Relaxed structures: P42/mnm RuO2(101) on C2/m Nb2Se(001)

2 cells of RuO2(101) on 2 of Nb2Se(001), with [11-1] along [010]; the film is strained by +2.7% and −4.0% in the plane and +0.9% along its normal. The learned potential PET-MAD placed the film on the substrate, for up to three pairs of terminations. DFT then relaxed up to 6 Å on each side of the interface, with the rest of the substrate held and the rest of the film rigid, and the same atoms of each slab alone.

The interface (32 Nb, 40 O, 20 Ru and 16 Se atoms), relaxed in r2SCAN+rVV10:
108
Lattice="-6.8528 0 0 -1.7132 -6.9977 0 0 0 43.2" pbc="T T F"
Se -5.144 -5.763 6.743
Se -1.717 -5.763 6.743
Nb -6.857 -3.773 6.963
Nb -3.431 -3.773 6.963
Se -5.143 -1.762 7.135
Se -1.717 -1.762 7.135
Nb -6.855 -6.512 8.785
Nb -3.429 -6.512 8.785
Nb -5.143 -4.078 9.006
Nb -1.717 -4.078 9.006
Nb -6.857 -1.779 9.194
Nb -3.431 -1.779 9.194
Nb -5.14 -6.387 11.111
Nb -1.713 -6.387 11.111
Nb -6.853 -4.156 11.303
Nb -3.426 -4.156 11.303
Nb -5.14 -1.761 11.516
Nb -1.713 -1.761 11.516
Se -6.853 -6.427 13.101
Se -3.426 -6.427 13.101
Se -6.853 -2.426 13.506
Se -3.426 -2.426 13.506
Nb -5.14 -4.428 13.666
Nb -1.713 -4.428 13.666
Nb -6.853 -3.39 15.953
Nb -3.426 -3.39 15.953
Se -5.14 -5.391 16.113
Se -1.713 -5.391 16.113
Se -5.14 -1.39 16.518
Se -1.713 -1.39 16.518
Nb -6.853 -6.056 18.103
Nb -3.426 -6.056 18.103
Nb -5.14 -3.661 18.316
Nb -1.713 -3.661 18.316
Nb -6.854 -1.427 18.498
Nb -3.427 -1.429 18.524
Nb -5.107 -5.966 20.426
Nb -1.74 -5.951 20.398
Nb -6.816 -3.793 20.546
Nb -3.424 -3.749 20.668
Nb -5.104 -1.363 20.783
Nb -1.635 -1.375 20.835
Se -6.93 -5.925 22.319
Se -3.42 -6.01 22.428
Se -6.635 -2.308 22.684
Se -3.368 -1.919 22.672
Nb -1.843 -4.049 23.285
Nb -5.552 -4.553 24.184
O -3.62 -4.014 24.623
O -5.643 -6.421 24.707
O -1.448 -2.793 24.753
O -6.51 -0.444 24.808
Ru -6.536 -2.234 25.337
Ru -7.444 -5.96 25.485
Ru -3.891 -5.862 25.501
Ru -3.11 -2.237 25.545
O -6.374 -4.162 26.001
O -4.804 -1.889 26.226
O -2.182 -5.449 26.34
O -2.343 -0.619 26.306
O -4.306 -5.016 27.222
O -6.901 -1.587 27.234
O -6.717 -6.343 27.292
O -2.49 -2.855 27.296
Ru -5.989 -4.669 28.029
Ru -5.167 -1.181 28.027
Ru -2.577 -4.662 28.065
Ru -1.72 -1.176 28.062
O -2.72 -6.449 28.827
O -5.282 -2.95 28.811
O -7.678 -4.301 28.854
O -3.408 -0.822 28.873
O -5.382 -5.218 29.83
O -2.984 -3.835 29.799
O -5.558 -0.35 29.791
O -1.085 -1.73 29.852
Ru -4.67 -3.51 30.618
Ru -1.244 -3.509 30.618
Ru -3.814 -0.01 30.618
Ru -0.388 -0.011 30.618
O -3.777 -6.701 31.442
O -1.401 -5.306 31.408
O -6.347 -3.202 31.442
O -3.971 -1.807 31.408
O -5.924 -6.184 32.355
O -4.015 -4.074 32.395
O -1.641 -2.686 32.355
O -6.585 -0.575 32.395
Ru -7.597 -5.881 33.209
Ru -4.193 -5.848 33.185
Ru -3.314 -2.382 33.209
Ru -6.763 -2.349 33.185
O -2.444 -5.549 34.008
O -6.928 -4.144 33.963
O -5.014 -2.05 34.008
O -2.645 -0.646 33.963
O -4.618 -5.003 34.909
O -7.188 -1.504 34.909
O -6.952 -6.474 34.986
O -2.669 -2.975 34.986
Ru -2.791 -4.812 35.742
Ru -6.322 -4.597 35.732
Ru -5.36 -1.313 35.742
Ru -2.039 -1.098 35.732
O -3.099 -6.517 36.465
O -1.123 -4.553 36.538
O -5.668 -3.018 36.465
O -3.693 -1.054 36.538

The strained slab of P42/mnm RuO2(101) alone (40 O and 20 Ru atoms), relaxed in r2SCAN+rVV10:
60
Lattice="-6.8528 0 0 -1.7132 -6.9977 0 0 0 25.6" pbc="T T F"
O -5.613 -5.986 6.879
O -1.33 -2.487 6.879
O -3.637 -4.016 6.969
O -6.207 -0.517 6.97
Ru -7.262 -5.932 7.698
Ru -3.962 -5.707 7.677
Ru -2.979 -2.433 7.698
Ru -6.531 -2.208 7.678
O -6.633 -4.048 8.426
O -2.35 -0.55 8.426
O -2.121 -5.518 8.502
O -4.691 -2.019 8.502
O -4.276 -4.952 9.414
O -6.846 -1.453 9.414
O -6.642 -6.364 9.463
O -2.359 -2.865 9.463
Ru -2.529 -4.665 10.228
Ru -5.981 -4.637 10.21
Ru -5.099 -1.166 10.228
Ru -1.698 -1.138 10.21
O -2.714 -6.431 11.016
O -5.285 -2.932 11.016
O -7.65 -4.33 11.062
O -3.367 -0.831 11.062
O -5.326 -5.218 12.018
O -2.955 -3.819 11.973
O -1.043 -1.72 12.018
O -5.525 -0.32 11.973
Ru -5.495 -6.996 12.802
Ru -2.069 -6.996 12.802
Ru -4.639 -3.497 12.802
Ru -1.212 -3.497 12.802
O -3.745 -6.688 13.626
O -1.37 -5.293 13.592
O -6.315 -3.19 13.626
O -3.94 -1.794 13.592
O -5.892 -6.172 14.539
O -1.609 -2.673 14.539
O -3.983 -4.061 14.578
O -6.553 -0.562 14.578
Ru -7.566 -5.869 15.393
Ru -4.162 -5.835 15.369
Ru -3.283 -2.37 15.393
Ru -6.731 -2.336 15.369
O -6.897 -4.132 16.147
O -2.614 -0.633 16.147
O -2.413 -5.536 16.192
O -4.983 -2.038 16.192
O -4.587 -4.99 17.093
O -7.156 -1.492 17.093
O -6.921 -6.461 17.17
O -2.638 -2.962 17.17
Ru -2.759 -4.8 17.925
Ru -6.291 -4.584 17.916
Ru -5.329 -1.301 17.925
Ru -2.008 -1.085 17.916
O -3.067 -6.504 18.648
O -5.637 -3.006 18.648
O -7.944 -4.541 18.722
O -3.661 -1.042 18.722
